Relaxed structures from a DFT study of In on Si's site at the 30° Shockley partial in Si (Fd-3m)

They can include metastable forms and reference structures, such as a clean host or a free molecule. Learned potentials proposed many of the starting structures, and made any amorphous part.

The defect in the dipole's cell (InSi575, charge +1), relaxed in r2SCAN:
576
Lattice="20.5541 -18.8822 0.9265 19.5229 18.8822 -0.7957 0 0 15.3992" pbc="T T T"
Si 11.989 9.03 -0.324
Si 27.568 9.825 -0.257
Si 16.499 5.89 -0.155
Si 25.385 6.669 -0.167
Si 25.363 9.019 -0.181
Si 14.229 9.81 -0.211
Si 14.253 12.182 -0.197
Si 16.551 3.533 -0.085
Si 23.229 3.529 -0.065
Si 23.174 5.882 -0.121
Si 18.725 6.669 -0.125
Si 18.705 9.026 -0.144
Si 20.929 9.807 -0.137
Si 20.937 12.165 -0.112
Si 23.157 12.95 -0.135
Si 16.494 12.96 -0.13
Si 16.554 15.324 -0.057
Si 23.193 15.307 -0.071
Si 21.02 2.741 -0.044
Si 18.798 16.111 -0.029
Si 12.379 -0.409 0.141
Si 18.914 -0.396 0.084
Si 14.551 0.39 0.069
Si 21.119 0.387 0.066
Si 12.422 -2.777 0.268
Si 25.758 -2.75 0.254
Si 28.058 -6.697 0.398
Si 10.288 -6.034 0.44
Si 10.283 -3.725 0.437
Si 30.27 -3.523 0.427
Si 30.282 -5.892 0.495
Si 8.047 -6.726 0.558
Si 32.531 -2.891 0.72
Si 5.877 -2.772 0.669
Si 5.955 -0.391 0.844
Si 3.791 0.412 0.935
Si 39.553 -0.404 1.062
Si 37.361 0.409 1.114
In 32.782 -0.403 1.229
Si 4.066 2.765 1.161
Si 6.334 3.53 1.241
Si 6.376 5.893 1.318
Si 33.126 3.589 1.454
Si 33.139 5.936 1.497
Si 8.626 6.644 1.517
Si 28.703 6.717 1.625
Si 28.689 9.055 1.64
Si 10.871 9.835 1.576
Si 9.187 -0.623 1.716
Si 10.95 2.695 1.679
Si 30.906 2.869 1.697
Si 13.135 5.881 1.677
Si 26.508 5.894 1.748
Si 15.355 9.033 1.727
Si 13.174 3.517 1.761
Si 26.552 3.54 1.803
Si 19.843 5.882 1.809
Si 15.366 6.669 1.754
Si 22.061 6.664 1.803
Si 22.038 9.018 1.785
Si 17.587 9.813 1.775
Si 24.254 9.799 1.752
Si 24.253 12.149 1.773
Si 17.603 12.175 1.799
Si 19.834 12.956 1.82
Si 24.479 0.388 1.949
Si 17.68 2.746 1.862
Si 24.353 2.743 1.861
Si 19.899 3.527 1.87
Si 19.885 15.315 1.891
Si 22.112 16.108 1.876
Si 15.597 -0.398 2.042
Si 22.273 -0.4 1.982
Si 28.785 -0.386 1.982
Si 11.246 0.369 2.038
Si 17.802 0.392 2.006
Si 17.97 -16.104 2.102
Si 20.195 -15.314 2.078
Si 20.178 -3.533 2.115
Si 15.725 -2.752 2.13
Si 22.396 -2.753 2.12
Si 20.245 -12.955 2.156
Si 15.824 -12.154 2.213
Si 22.473 -12.176 2.169
Si 15.823 -9.804 2.237
Si 22.486 -9.816 2.199
Si 18.04 -9.022 2.197
Si 24.718 -9.042 2.244
Si 18.015 -6.669 2.183
Si 24.703 -6.681 2.224
Si 13.57 -5.904 2.247
Si 20.233 -5.888 2.172
Si 13.527 -3.55 2.194
Si 26.897 -3.535 2.221
Si 26.933 -5.899 2.299
Si 9.169 -2.883 2.328
Si 29.119 -2.714 2.296
Si 29.196 -9.857 2.4
Si 11.388 -9.064 2.357
Si 11.375 -6.726 2.375
Si 30.778 0.649 2.44
Si 31.438 -6.665 2.455
Si 6.942 -5.956 2.501
Si 6.961 -3.617 2.543
Si 33.687 -5.902 2.643
Si 33.721 -3.526 2.698
Si 7.258 0.367 2.693
Si 35.989 -2.761 2.792
Si 2.723 -0.406 2.852
Si 0.533 0.404 2.904
Si 36.264 -0.406 3.025
Si 7.479 2.706 3.149
Si 34.15 0.511 3.262
Si 34.226 2.843 3.378
Si 32.03 6.719 3.439
Si 9.749 3.432 3.535
Si 9.753 5.823 3.475
Si 11.99 9.028 3.527
Si 29.792 3.729 3.581
Si 29.788 6.037 3.567
Si 11.987 6.647 3.575
Si 14.227 9.814 3.639
Si 27.582 9.812 3.591
Si 14.318 2.738 3.727
Si 27.655 2.764 3.732
Si 16.495 5.886 3.695
Si 23.184 5.882 3.726
Si 18.721 6.667 3.724
Si 25.395 6.673 3.679
Si 18.705 9.026 3.703
Si 25.369 9.024 3.667
Si 20.93 9.808 3.711
Si 14.247 12.187 3.657
Si 20.944 12.167 3.734
Si 16.488 12.961 3.723
Si 23.167 12.951 3.712
Si 21.028 2.743 3.804
Si 16.544 3.527 3.766
Si 23.237 3.527 3.782
Si 16.538 15.324 3.796
Si 23.216 15.31 3.773
Si 18.782 16.11 3.826
Si 18.956 -0.394 3.921
Si 25.5 -0.404 3.935
Si 14.44 0.387 3.949
Si 21.16 0.389 3.904
Si 27.666 0.394 3.88
Si 21.28 -16.111 3.997
Si 23.521 -15.318 4.019
Si 19.057 -2.748 4.029
Si 12.227 -0.427 4.047
Si 16.909 -15.275 4.053
Si 23.578 -12.959 4.097
Si 16.934 -12.928 4.124
Si 19.15 -12.154 4.09
Si 19.152 -9.801 4.12
Si 21.374 -9.026 4.121
Si 21.35 -6.671 4.107
Si 16.903 -5.889 4.109
Si 23.574 -5.897 4.134
Si 16.848 -3.536 4.055
Si 23.521 -3.542 4.069
Si 12.415 -2.773 4.124
Si 25.74 -2.75 4.109
Si 25.82 -12.186 4.16
Si 25.843 -9.819 4.183
Si 14.714 -9.026 4.172
Si 14.693 -6.676 4.161
Si 28.089 -6.661 4.25
Si 12.509 -9.831 4.254
Si 28.083 -9.041 4.298
Si 10.245 -5.914 4.296
Si 30.326 -5.837 4.344
Si 10.225 -3.553 4.3
Si 30.338 -3.445 4.281
Si 8.045 -6.724 4.409
Si 5.919 -2.791 4.509
Si 32.621 -2.711 4.631
Si 6.136 -0.43 4.63
Si 3.929 0.394 4.737
Si 30.901 0.64 4.839
Si 39.494 -0.405 4.941
Si 37.297 0.407 5.012
Si 4.087 2.757 5
Si 32.969 -0.382 5.063
Si 6.349 3.522 5.074
Si 6.386 5.889 5.159
Si 33.127 3.658 5.301
Si 30.928 2.901 5.428
Si 33.138 5.984 5.356
Si 8.632 6.646 5.361
Si 10.873 9.843 5.424
Si 10.923 2.68 5.543
Si 13.127 5.869 5.53
Si 28.694 6.73 5.527
Si 28.686 9.065 5.516
Si 13.159 3.501 5.615
Si 26.5 5.9 5.605
Si 15.36 6.661 5.603
Si 22.063 6.664 5.648
Si 15.354 9.026 5.573
Si 22.038 9.017 5.632
Si 17.587 9.807 5.622
Si 24.254 9.797 5.601
Si 24.25 12.145 5.626
Si 17.607 12.169 5.643
Si 28.952 -0.36 5.74
Si 17.686 2.746 5.708
Si 24.344 2.745 5.72
Si 19.902 3.528 5.717
Si 26.543 3.547 5.654
Si 19.846 5.883 5.655
Si 19.838 12.954 5.664
Si 19.894 15.312 5.731
Si 22.123 16.108 5.715
Si 15.632 -0.398 5.847
Si 17.829 0.393 5.826
Si 20.188 -15.312 5.935
Si 22.237 -0.401 5.866
Si 24.429 0.392 5.854
Si 17.961 -16.109 5.966
Si 20.24 -12.954 6.009
Si 22.469 -12.17 6.022
Si 22.488 -9.81 6.05
Si 18.014 -6.666 6.038
Si 20.23 -5.887 6.026
Si 13.533 -3.554 6.043
Si 20.174 -3.533 5.969
Si 15.731 -2.752 5.972
Si 22.389 -2.753 5.975
Si 11.092 0.349 5.987
Si 15.831 -12.14 6.063
Si 15.826 -9.794 6.09
Si 18.041 -9.017 6.05
Si 24.721 -9.033 6.096
Si 24.712 -6.671 6.072
Si 13.575 -5.906 6.09
Si 26.946 -5.882 6.146
Si 26.913 -3.515 6.066
Si 29.148 -2.694 6.138
Si 29.201 -9.853 6.248
Si 11.388 -9.065 6.184
Si 11.378 -6.728 6.177
Si 31.442 -6.655 6.308
Si 9.144 -2.874 6.305
Si 6.936 -5.959 6.355
Si 6.944 -3.622 6.422
Si 33.687 -5.893 6.501
Si 33.724 -3.522 6.576
Si 2.782 -0.405 6.644
Si 7.097 0.396 6.643
Si 35.988 -2.76 6.658
Si 0.588 0.404 6.71
Si 36.154 -0.397 6.923
Si 9.145 -0.621 6.957
Si 7.451 2.725 7.017
Si 33.946 0.427 7.062
Si 34.163 2.789 7.192
Si 9.746 5.83 7.328
Si 32.025 6.737 7.298
Si 9.734 3.442 7.39
Si 29.844 3.569 7.422
Si 29.826 5.925 7.414
Si 11.984 6.649 7.424
Si 11.991 9.029 7.373
Si 27.566 9.827 7.446
Si 16.501 5.887 7.541
Si 25.383 6.671 7.534
Si 25.362 9.021 7.52
Si 14.231 9.809 7.485
Si 14.257 12.178 7.498
Si 14.332 2.737 7.573
Si 27.659 2.769 7.576
Si 16.552 3.53 7.612
Si 23.228 3.532 7.637
Si 23.173 5.884 7.579
Si 18.726 6.668 7.573
Si 18.707 9.026 7.552
Si 20.931 9.807 7.56
Si 20.939 12.164 7.584
Si 23.159 12.949 7.562
Si 16.499 12.953 7.568
Si 16.559 15.313 7.639
Si 23.195 15.305 7.626
Si 27.829 0.421 7.67
Si 21.019 2.743 7.657
Si 18.802 16.107 7.669
Si 21.294 -16.112 7.841
Si 12.38 -0.41 7.84
Si 18.911 -0.395 7.786
Si 25.622 -0.396 7.75
Si 14.552 0.39 7.769
Si 21.114 0.389 7.771
Si 16.863 -15.31 7.906
Si 23.534 -15.32 7.858
Si 23.584 -12.961 7.94
Si 19.135 -12.169 7.942
Si 16.839 -3.532 7.907
Si 23.53 -3.535 7.916
Si 19.047 -2.748 7.882
Si 16.913 -12.952 7.974
Si 25.826 -12.192 8.004
Si 19.147 -9.811 7.97
Si 25.845 -9.823 8.03
Si 14.708 -9.025 8.025
Si 21.371 -9.029 7.972
Si 14.682 -6.676 8.015
Si 21.354 -6.672 7.955
Si 16.893 -5.886 7.962
Si 23.58 -5.893 7.982
Si 12.422 -2.778 7.967
Si 25.755 -2.747 7.956
Si 12.492 -9.804 8.111
Si 28.083 -9.042 8.146
Si 28.086 -6.662 8.1
Si 10.288 -6.034 8.14
Si 10.283 -3.726 8.136
Si 30.324 -3.447 8.141
Si 30.321 -5.838 8.197
Si 8.047 -6.724 8.258
Si 5.879 -2.773 8.366
Si 32.596 -2.716 8.506
Si 5.96 -0.392 8.536
Si 3.798 0.413 8.626
Si 39.563 -0.408 8.753
Si 37.375 0.399 8.803
Si 4.068 2.766 8.859
Si 6.335 3.531 8.938
Si 32.813 -0.378 8.978
Si 6.378 5.895 9.016
Si 33.117 3.615 9.153
Si 33.135 5.953 9.197
Si 8.627 6.647 9.215
Si 28.698 6.726 9.333
Si 28.686 9.062 9.346
Si 10.874 9.837 9.271
Si 9.185 -0.624 9.413
Si 10.95 2.694 9.377
Si 30.91 2.876 9.379
Si 13.136 5.878 9.374
Si 15.368 6.662 9.449
Si 15.359 9.022 9.42
Si 13.174 3.515 9.459
Si 26.55 3.545 9.506
Si 19.842 5.884 9.509
Si 26.504 5.898 9.45
Si 22.06 6.666 9.503
Si 22.037 9.019 9.485
Si 17.589 9.808 9.473
Si 24.253 9.8 9.453
Si 24.253 12.15 9.473
Si 17.608 12.168 9.496
Si 19.838 12.951 9.517
Si 17.68 2.747 9.563
Si 24.351 2.745 9.563
Si 19.898 3.529 9.571
Si 19.89 15.308 9.588
Si 22.115 16.106 9.573
Si 15.595 -0.397 9.744
Si 22.27 -0.399 9.686
Si 28.83 -0.379 9.665
Si 11.246 0.368 9.736
Si 17.8 0.394 9.708
Si 24.474 0.391 9.657
Si 17.971 -16.115 9.8
Si 20.194 -15.315 9.778
Si 20.176 -3.533 9.814
Si 15.725 -2.751 9.831
Si 22.393 -2.752 9.82
Si 20.243 -12.958 9.855
Si 15.824 -12.153 9.914
Si 22.472 -12.176 9.868
Si 15.823 -9.803 9.937
Si 22.487 -9.816 9.898
Si 18.039 -9.022 9.897
Si 24.719 -9.04 9.943
Si 18.015 -6.669 9.883
Si 24.707 -6.678 9.922
Si 13.57 -5.902 9.948
Si 20.232 -5.888 9.871
Si 13.526 -3.549 9.895
Si 26.899 -3.529 9.919
Si 26.938 -5.892 9.998
Si 9.169 -2.883 10.027
Si 29.123 -2.708 9.999
Si 30.893 0.612 9.98
Si 29.2 -9.854 10.098
Si 11.385 -9.056 10.063
Si 11.374 -6.72 10.079
Si 31.448 -6.663 10.153
Si 6.941 -5.955 10.202
Si 6.96 -3.616 10.244
Si 33.698 -5.912 10.339
Si 33.748 -3.545 10.409
Si 7.255 0.366 10.392
Si 36.015 -2.776 10.496
Si 2.739 -0.408 10.542
Si 0.557 0.402 10.588
Si 36.302 -0.421 10.716
Si 34.138 0.383 10.798
Si 7.477 2.705 10.847
Si 34.206 2.761 11.022
Si 32.029 6.719 11.14
Si 9.748 3.431 11.233
Si 9.752 5.821 11.173
Si 11.99 9.024 11.223
Si 29.799 3.712 11.273
Si 29.791 6.022 11.264
Si 11.987 6.644 11.273
Si 14.233 9.795 11.331
Si 27.581 9.814 11.296
Si 14.258 12.158 11.341
Si 14.317 2.738 11.427
Si 27.658 2.765 11.432
Si 16.494 5.886 11.396
Si 23.182 5.884 11.427
Si 18.72 6.667 11.425
Si 25.393 6.675 11.382
Si 18.705 9.026 11.404
Si 25.367 9.025 11.369
Si 20.929 9.808 11.412
Si 20.944 12.166 11.435
Si 16.494 12.948 11.422
Si 23.166 12.951 11.413
Si 21.027 2.744 11.505
Si 16.543 3.527 11.467
Si 23.236 3.529 11.485
Si 16.55 15.31 11.499
Si 23.215 15.31 11.474
Si 18.792 16.104 11.524
Si 18.954 -0.393 11.623
Si 25.529 -0.401 11.627
Si 21.159 0.39 11.606
Si 27.705 0.397 11.566
Si 21.284 -16.113 11.694
Si 16.887 -15.314 11.747
Si 23.523 -15.318 11.717
Si 19.056 -2.748 11.73
Si 12.225 -0.426 11.747
Si 14.437 0.388 11.65
Si 16.921 -12.956 11.819
Si 23.579 -12.96 11.795
Si 19.139 -12.169 11.788
Si 19.146 -9.812 11.818
Si 21.369 -9.032 11.819
Si 21.348 -6.675 11.804
Si 16.903 -5.889 11.809
Si 23.573 -5.899 11.831
Si 16.848 -3.536 11.755
Si 23.52 -3.542 11.766
Si 12.414 -2.772 11.825
Si 25.74 -2.75 11.806
Si 25.82 -12.187 11.859
Si 25.843 -9.821 11.881
Si 14.714 -9.026 11.872
Si 14.693 -6.676 11.861
Si 28.088 -6.665 11.947
Si 12.51 -9.831 11.957
Si 28.083 -9.044 11.995
Si 10.243 -5.911 11.999
Si 30.327 -5.848 12.04
Si 10.223 -3.551 12.001
Si 30.342 -3.459 11.978
Si 8.044 -6.722 12.111
Si 5.918 -2.791 12.21
Si 32.631 -2.742 12.325
Si 6.135 -0.429 12.332
Si 3.928 0.392 12.439
Si 30.951 0.599 12.443
Si 39.536 -0.412 12.624
Si 33.019 -0.413 12.686
Si 37.362 0.398 12.677
Si 4.085 2.755 12.699
Si 6.347 3.519 12.773
Si 6.384 5.886 12.858
Si 33.139 3.61 12.966
Si 33.145 5.95 13.041
Si 30.943 2.852 13.105
Si 8.63 6.641 13.06
Si 10.87 9.832 13.121
Si 10.922 2.681 13.243
Si 13.126 5.87 13.23
Si 28.701 6.718 13.226
Si 28.689 9.056 13.215
Si 13.158 3.502 13.315
Si 26.502 5.898 13.305
Si 15.36 6.661 13.305
Si 22.062 6.664 13.349
Si 15.354 9.025 13.275
Si 22.036 9.018 13.334
Si 17.587 9.807 13.325
Si 24.252 9.798 13.302
Si 24.249 12.146 13.328
Si 17.608 12.168 13.348
Si 29 -0.371 13.418
Si 17.684 2.747 13.409
Si 24.348 2.744 13.419
Si 19.901 3.529 13.417
Si 26.547 3.545 13.354
Si 19.844 5.884 13.356
Si 19.838 12.953 13.367
Si 19.895 15.312 13.434
Si 22.123 16.109 13.416
Si 15.63 -0.398 13.547
Si 17.827 0.394 13.527
Si 24.446 0.39 13.545
Si 20.191 -15.313 13.632
Si 22.248 -0.401 13.561
Si 17.969 -16.114 13.655
Si 20.241 -12.956 13.706
Si 22.469 -12.172 13.72
Si 22.486 -9.813 13.748
Si 18.04 -9.023 13.748
Si 18.014 -6.669 13.737
Si 20.231 -5.889 13.724
Si 13.533 -3.553 13.743
Si 20.174 -3.534 13.667
Si 15.73 -2.753 13.672
Si 22.391 -2.754 13.674
Si 11.089 0.35 13.687
Si 15.83 -12.153 13.758
Si 15.825 -9.803 13.787
Si 24.719 -9.037 13.794
Si 24.708 -6.674 13.769
Si 13.575 -5.907 13.789
Si 26.941 -5.89 13.842
Si 26.907 -3.522 13.76
Si 29.141 -2.713 13.826
Si 29.197 -9.861 13.946
Si 11.389 -9.068 13.885
Si 11.378 -6.73 13.878
Si 31.437 -6.67 14.005
Si 9.143 -2.872 14.006
Si 6.935 -5.957 14.057
Si 6.942 -3.62 14.123
Si 33.695 -5.94 14.177
Si 33.739 -3.584 14.248
Si 35.99 -2.768 14.35
Si 7.093 0.396 14.347
Si 2.782 -0.404 14.351
Si 0.588 0.4 14.413
Si 36.236 -0.402 14.573
Si 34.081 0.445 14.606
Si 9.142 -0.62 14.66
Si 7.449 2.725 14.718
Si 34.19 2.793 14.875
Si 9.745 5.83 15.028
Si 32.034 6.711 14.988
Si 9.733 3.442 15.091
Si 29.859 3.534 15.111
Si 29.836 5.898 15.107
Si 11.983 6.649 15.125
Si 14.331 2.738 15.273
Si 27.665 2.762 15.273
Si 25.64 -0.399 15.442
Si 27.854 0.417 15.353
Si 21.292 -16.114 15.538
Si 16.877 -15.301 15.596
Si 23.53 -15.325 15.558
Si 23.579 -12.967 15.639
Si 19.141 -12.165 15.64
Si 16.84 -3.535 15.606
Si 23.531 -3.535 15.615
Si 19.048 -2.75 15.581
Si 16.922 -12.945 15.672
Si 25.82 -12.203 15.704
Si 19.15 -9.808 15.669
Si 25.833 -9.838 15.729
Si 14.708 -9.032 15.722
Si 21.373 -9.028 15.671
Si 14.682 -6.68 15.713
Si 21.355 -6.671 15.654
Si 16.893 -5.89 15.66
Si 23.581 -5.893 15.681
Si 12.496 -9.821 15.806
Si 28.068 -9.067 15.845
